Relaxed surfaces of GeSn3O8 (P21/c)

Miller indices refer to the conventional cell with roughly a = 5.6 Å, b = 4.7 Å, c = 10.5 Å, beta = 97.2°. A slab's termination, or an adsorbate's site, needn't be the most stable one. Unless it was free, the lattice is the bulk crystal's, which may come from another functional.

A (111) slab (8 Ge, 64 O and 24 Sn atoms), relaxed in r2SCAN:
96
Lattice="7.3063 0 0 1.9778 11.2834 0 0 0 26.9654" pbc="T T F"
O 1.79 4.27 7.075
O 2.902 1.342 7.161
O 7.566 7.175 7.158
O 6.43 9.788 7.221
Sn 1.028 5.682 8.22
Sn 2.353 2.832 8.314
O 2.951 6.534 8.252
Ge 7 8.458 8.282
Sn 5.659 11.257 8.338
O 5.496 1.041 8.427
O 0.363 2.048 8.43
O 4.346 3.607 8.444
O 6.509 4.633 8.414
O 5.211 7.616 8.41
O 8.791 9.318 8.431
O 3.737 10.408 8.373
Sn 7.254 0.029 8.646
Sn 4.744 5.633 8.645
Sn 3.347 8.458 8.688
Ge 6.011 2.833 8.772
O 1.773 4.302 9.7
O 7.645 7.142 9.665
O 6.335 9.803 9.71
O 2.96 1.394 9.844
O 6.04 2.848 10.559
O 4.605 5.726 10.635
O 9.237 11.245 10.634
O 3.385 8.404 10.683
Ge 3 1.417 11.705
Sn 1.732 4.242 11.708
O 7.164 5.093 11.721
Sn 7.652 7.059 11.701
Sn 6.247 9.882 11.71
O 4.744 0.628 11.796
O 1.26 2.216 11.827
O 3.536 3.268 11.818
O 2.274 6.255 11.788
O 4.441 10.853 11.808
Sn 5.31 4.274 11.926
Ge 3.992 7.059 11.934
O 5.721 7.86 11.852
O 8.115 9.024 11.897
Sn 6.66 1.404 11.956
Sn 2.667 9.86 12.005
O 4.591 5.747 13.143
O 6.057 2.872 13.186
O 3.38 8.359 13.173
O 9.259 11.274 13.293
O 3.029 1.428 13.672
O 1.601 4.342 13.793
O 7.696 6.955 13.823
O 6.23 9.83 13.779
Sn 3.649 0.014 15.01
Sn 2.314 2.841 14.96
Ge 8.295 5.643 15.031
Sn 6.977 8.428 15.04
O 4.172 3.678 15.069
O 6.566 4.842 15.113
O 8.751 9.433 15.148
O 3.72 10.485 15.139
O 5.565 0.79 15.17
O 0.54 1.849 15.157
O 2.707 6.447 15.177
O 5.123 7.609 15.245
Ge 0.003 0.002 15.261
Sn 6.04 2.819 15.255
Sn 4.635 5.642 15.265
Sn 3.249 8.459 15.257
O 3.05 1.457 16.332
O 1.596 4.297 16.282
O 7.683 6.976 16.331
O 6.247 9.854 16.406
O 0.043 0.024 17.121
O 5.952 2.898 17.255
O 4.642 5.559 17.3
O 3.208 8.4 17.265
Ge 6.276 9.869 18.194
Sn 3.056 1.389 18.319
Sn 1.634 4.244 18.277
Sn 7.543 7.068 18.321
O 4.813 0.377 18.538
O 3.496 3.384 18.534
O 7.941 9.094 18.521
O 4.618 10.653 18.535
Sn 6.628 1.445 18.627
O 1.244 2.294 18.593
O 7.076 5.085 18.555
O 5.778 8.069 18.552
Ge 5.287 4.244 18.683
O 2.03 6.167 18.714
Sn 3.953 7.019 18.745
Sn 2.627 9.87 18.651
O 5.857 2.913 19.744
O 0.101 0.076 19.804
O 4.721 5.526 19.808
O 3.191 8.431 19.89

A (010) slab (6 Ge, 48 O and 18 Sn atoms), relaxed in r2SCAN:
72
Lattice="5.6072 0 0 -1.3359 10.3683 0 0 0 28.011" pbc="T T F"
O 3.592 4.261 7.026
O 1.762 6.867 7.093
O -0.15 1.58 7.171
O 0.014 9.596 7.185
Sn 3.993 2.613 8.066
Sn 2.206 5.22 8.122
Sn 0.407 7.867 8.145
Ge 0.149 0.115 8.193
O 4.026 0.673 8.948
O 2.144 3.289 8.885
O 4.259 8.624 8.969
O 0.394 5.903 9.057
O 1.161 0.762 9.558
O 4.982 3.464 9.631
O 3.391 5.92 9.625
O 1.539 8.521 9.689
Sn 2.857 0.015 10.507
Sn 1.064 2.632 10.464
Ge -0.648 5.198 10.467
Sn 3.276 7.792 10.527
O 2.767 1.866 11.315
O 0.894 4.489 11.346
O -0.692 6.897 11.361
O 3.177 9.63 11.493
O 3.828 4.451 11.829
O -0.014 1.728 11.955
O 2.092 7.05 12.016
O 0.232 9.653 11.968
Ge 0.041 0.024 12.837
Sn 3.951 2.618 12.794
Sn 2.171 5.206 12.834
Sn 0.383 7.79 12.868
O 4.118 0.756 13.705
O 2.244 3.362 13.655
O 4.359 8.687 13.717
O 0.51 5.961 13.834
O 1.178 0.777 14.177
O 5.027 3.503 14.294
O 3.45 5.94 14.306
O 1.576 8.546 14.356
Sn 1.051 2.606 15.143
Sn 2.839 0.022 15.177
Ge -0.627 5.208 15.174
Sn 3.283 7.802 15.217
O 2.76 1.865 15.995
O 0.899 4.469 16.043
O -0.682 6.912 16.056
O 3.16 9.635 16.182
O 3.845 4.446 16.518
O -0.024 1.713 16.65
O 2.099 7.05 16.696
O 0.226 9.673 16.665
Ge 0.02 0.013 17.544
Sn 3.944 2.608 17.484
Sn 2.189 5.199 17.504
Sn 0.397 7.816 17.547
O 2.207 3.336 18.322
O 4.059 0.736 18.386
O 4.314 8.648 18.38
O 0.493 5.946 18.453
O 1.062 0.719 18.954
O 4.927 3.439 19.042
O 3.358 5.857 19.063
O 1.476 8.473 19.126
Ge -0.519 5.299 19.819
Sn 2.874 0.036 19.889
Sn 1.075 2.682 19.866
Sn 3.326 7.797 19.945
O 0.682 4.412 20.826
O -0.818 6.764 20.84
O 2.43 1.683 20.919
O 2.924 9.446 20.985

A (101) slab (6 Ge, 48 O and 18 Sn atoms), relaxed in r2SCAN:
72
Lattice="4.6841 0 0 0 12.4783 0 0 0 27.8325" pbc="T T F"
O 1.794 0.053 6.965
O 1.616 9.353 7
O 1.6 6.057 7.095
O 1.603 3.276 7.174
Sn 2.212 7.733 7.999
Sn 2.3 1.617 8.078
Ge 2.151 4.692 8.143
Sn 2.263 10.939 8.061
O 3.332 3.225 8.9
O 3.291 6.129 8.882
O 3.315 9.341 8.883
O 3.423 0.014 8.975
O 0.905 1.449 9.545
O 0.859 7.804 9.497
O 1.013 4.69 9.564
O 0.9 11.018 9.576
Ge 4.657 0.004 10.402
Sn 4.673 3.08 10.402
Sn 4.627 6.251 10.438
Sn 4.614 9.383 10.435
O 3.764 1.447 11.274
O 3.749 11.032 11.279
O 3.794 4.662 11.371
O 3.616 7.808 11.353
O 1.289 0.004 11.802
O 1.462 3.126 11.815
O 1.408 6.343 11.915
O 1.404 9.249 11.853
Ge 2.295 7.805 12.749
Sn 2.27 10.897 12.702
Sn 2.303 1.552 12.756
Sn 2.336 4.701 12.794
O 3.198 6.358 13.634
O 3.187 9.264 13.591
O 3.317 3.107 13.699
O 3.144 12.458 13.699
O 0.975 7.812 14.134
O 0.802 10.939 14.133
O 0.845 1.655 14.241
O 0.856 4.561 14.198
Sn 4.678 6.218 15.038
Sn 4.612 0.022 15.131
Ge 4.637 3.114 15.083
Sn 4.645 9.367 15.077
O 3.75 4.576 15.917
O 3.746 1.67 15.979
O 3.804 7.793 16.017
O 3.631 10.915 16.03
O 1.274 3.111 16.479
O 1.452 6.257 16.461
O 1.422 9.472 16.559
O 1.407 12.365 16.553
Sn 2.272 1.536 17.397
Sn 2.285 4.668 17.395
Sn 2.331 7.839 17.431
Ge 2.315 10.915 17.43
O 3.201 3.115 18.336
O 3.355 6.229 18.269
O 3.247 9.47 18.287
O 3.242 12.379 18.256
O 0.973 1.578 18.949
O 0.99 7.694 18.932
O 1.081 10.905 18.857
O 0.949 4.79 18.951
Ge 4.493 6.227 19.69
Sn 4.554 3.186 19.834
Sn 4.642 9.302 19.755
Sn 4.605 12.458 19.771
O 3.943 4.862 20.738
O 3.945 7.643 20.659
O 3.958 1.566 20.833
O 4.137 10.866 20.868

A (102) slab (6 Ge, 48 O and 18 Sn atoms), relaxed in r2SCAN:
72
Lattice="4.6841 0 0 0 16.2792 0 0 0 25.7896" pbc="T T F"
O 0.543 6.073 7.121
O 3.693 8.888 7.709
O 0.565 2.895 7.78
O 1.788 11.091 7.83
Ge 4.614 7.477 7.994
O 3.463 14.324 8.43
Sn 0.046 4.629 8.5
Sn 2.519 12.694 8.661
O 0.856 16.266 8.744
O 3.658 6.308 9.001
O 1.313 7.976 9.018
Sn 2.448 9.729 9.151
Sn 0.076 1.703 9.305
O 3.578 3.414 9.759
O 3.571 11.397 9.767
O 1.418 4.959 9.95
O 0.989 13.097 9.866
Sn 4.662 14.952 9.962
Sn 2.314 6.753 10.42
O 3.665 0.442 10.496
O 3.28 8.541 10.62
O 1.036 10.288 10.706
O 1.389 2.24 10.767
Ge 0.098 11.927 11.089
Ge 2.341 3.816 11.185
O 3.769 13.575 11.333
O 1.41 15.38 11.436
O 3.234 5.421 11.65
O 0.838 7.188 11.674
Sn 2.344 0.855 11.976
Sn 0.024 9.022 12.02
O 3.233 2.666 12.385
O 3.847 10.824 12.368
O 1.323 12.346 12.444
O 1.013 4.234 12.542
Sn 2.335 14.129 12.718
Sn 4.677 5.966 13.072
O 3.355 15.862 13.247
O 3.665 7.75 13.345
O 0.891 1.15 13.404
O 1.505 9.272 13.422
Sn 0.002 2.962 13.813
Sn 2.366 11.074 13.769
O 3.18 12.907 14.115
O 0.892 14.675 14.14
O 3.752 4.715 14.353
O 1.427 6.521 14.457
Ge 4.683 0.001 14.605
Ge 2.44 8.169 14.7
O 3.731 1.576 15.023
O 3.378 9.808 15.084
O 0.938 11.555 15.169
O 1.323 3.375 15.293
Sn 4.656 13.343 15.369
Sn 2.32 5.144 15.828
O 3.76 15.137 15.84
O 3.331 6.999 15.924
O 1.236 0.402 16.03
O 1.229 8.699 16.023
Sn 2.418 2.113 16.485
Sn 0.106 10.367 16.638
O 3.655 12.12 16.772
O 1.316 13.788 16.788
O 3.198 3.83 17.045
Sn 0.177 7.402 17.128
Sn 2.389 15.467 17.29
O 1.121 5.772 17.359
Ge 2.272 12.619 17.795
O 2.907 0.922 18.009
O 4.13 9.004 17.959
O 1.351 11.208 18.081
O 2.885 14.023 18.669
